Relaxed structures from a DFT study of the aqueous equilibrium [Ga(H2O)6]³⁺ + SO3²⁻ ⇌ [Ga(SO3)(H2O)5]⁺ + H2O; ligand, in any protonation state: sulfite

They can include metastable forms and fragments. Learned potentials proposed many of the starting structures.

A dissolved species (1 Ga, 10 H, 8 O and 1 S atoms, charge +1, singlet), relaxed in B3LYP-D4 in a continuum of water:
20
pbc="F F F"
Ga -0.107 0.148 0.206
O 2.601 -1.876 0.182
S 2.854 -0.543 -0.517
O 1.784 0.442 0.164
O 2.345 -0.687 -1.949
O 0.127 -1.745 0.812
O -0.43 2.111 -0.216
O -0.234 0.681 2.164
O -2.121 -0.131 0.246
O -0.191 -0.416 -1.729
H 0.282 2.533 -0.73
H -0.602 0.01 2.766
H -2.588 -0.102 -0.607
H 1.096 -1.994 0.597
H -0.57 0.248 -2.331
H -0.456 -2.396 0.387
H 0.786 -0.555 -2.003
H -0.685 1.519 2.368
H -2.627 0.429 0.861
H -1.265 2.326 -0.669

A dissolved species (1 Ga, 8 H, 7 O and 1 S atoms, charge +1, singlet), relaxed in B3LYP-D4 in a continuum of water:
17
pbc="F F F"
Ga -0.049 -0.097 0.194
O 0.462 -1.815 -0.662
S 1.863 -1.935 0.082
O 2.872 -1.306 -0.826
O 1.505 -0.823 1.17
O -1.566 0.26 -1.062
O 1.258 0.968 -1.006
O -1.424 -0.872 1.467
O -0.285 1.594 1.221
H -1.796 1.196 -1.209
H -1.473 -0.146 -1.943
H 0.904 1.241 -1.87
H 2.025 0.369 -1.187
H -2.115 -1.415 1.048
H -1.048 -1.412 2.186
H 0.03 2.415 0.802
H -1.164 1.778 1.597

A dissolved species (1 Ga, 10 H, 8 O and 1 S atoms, charge +1, singlet), relaxed in B3LYP-D4 in a continuum of water:
20
pbc="F F F"
Ga -0.219 0.103 0.136
O 3.54 0.543 -1.935
S 2.436 -0.341 -1.525
O 1.278 0.584 -1.022
O 2.973 -0.955 -0.094
O -1.237 1.537 -0.889
O 0.271 1.598 1.44
O -1.059 -1.267 -1.155
O -1.999 -0.075 1.176
O 0.724 -1.169 1.148
H -2.198 1.417 -0.982
H -0.887 1.722 -1.779
H -0.378 2.314 1.56
H 0.511 1.29 2.331
H -1.113 -1.015 -2.094
H -0.675 -2.161 -1.129
H -1.904 -0.025 2.144
H -2.499 -0.889 0.994
H 0.28 -2.029 1.201
H 2.155 -1.18 0.474

A dissolved species (1 Ga, 8 H, 7 O and 1 S atoms, charge +1, singlet), relaxed in B3LYP-D4 in a continuum of water:
17
pbc="F F F"
Ga -0.153 -0.057 0.08
O -1.308 0.741 1.439
S -2 -0.625 1.927
O -1.254 -1.509 0.823
O -1.42 -0.968 3.247
O -1.487 0.348 -1.422
O 0.811 1.617 -0.484
O 1.418 -0.381 1.356
O 0.823 -1.254 -1.2
H -1.13 0.402 -2.326
H -2.03 1.146 -1.292
H 1.771 1.661 -0.327
H 0.654 1.944 -1.388
H 2.305 -0.425 0.958
H 1.482 0.234 2.107
H 1.197 -0.839 -1.998
H 0.323 -2.035 -1.5

A dissolved species with 12 outer waters (1 Ga, 34 H, 20 O and 1 S atoms, charge +1, singlet), relaxed in B3LYP-D4 in a continuum of water:
56
pbc="F F F"
Ga -0.429 -0.121 0.003
O 2.044 -2.29 1.225
S 2.599 -1.074 0.466
O 1.437 -0.001 0.625
O 2.567 -1.457 -1.006
O -0.537 -2.038 0.602
O -0.32 1.779 -0.636
O -1.101 0.598 1.75
O -2.327 -0.308 -0.654
O 0.139 -0.801 -1.799
H 0.108 2.416 0.013
H -1.015 0.055 2.589
H -2.461 -0.016 -1.6
H 0.35 -2.329 0.947
H 0.121 -0.111 -2.524
H -1.235 -2.263 1.288
H 1.083 -1.109 -1.701
H -2.006 0.985 1.703
H -2.954 0.235 -0.115
H -1.182 2.198 -0.902
O -2.698 2.831 -1.374
H -2.849 2.213 -2.126
H -2.72 3.726 -1.744
O 0.814 3.482 1.047
H 0.149 4.063 1.448
H 1.146 2.915 1.788
O 1.61 -1.942 3.909
H 1.819 -2.058 2.949
H 2.293 -1.341 4.244
O -2.31 -2.614 2.475
H -1.932 -2.006 3.153
H -3.189 -2.258 2.273
O 2.065 -0.115 -5.136
H 2.46 0.392 -5.862
H 2.746 -0.114 -4.415
O -2.635 0.706 -3.111
H -1.749 0.746 -3.541
H -3.247 0.336 -3.764
O -0.831 -0.844 3.94
H 0.091 -1.226 3.989
H -1.001 -0.415 4.792
O 3.837 -0.132 -3.046
H 3.414 -0.565 -2.265
H 4.022 0.775 -2.759
O -3.51 1.556 0.915
H -3.398 2.216 0.193
H -4.417 1.644 1.246
O 1.778 1.622 2.815
H 1.132 1.38 3.496
H 1.638 0.963 2.094
O 3.232 -4.769 0.919
H 3.483 -5.042 1.814
H 2.821 -3.881 1.037
O 0.015 0.954 -3.789
H 0.297 1.835 -3.496
H 0.74 0.62 -4.385
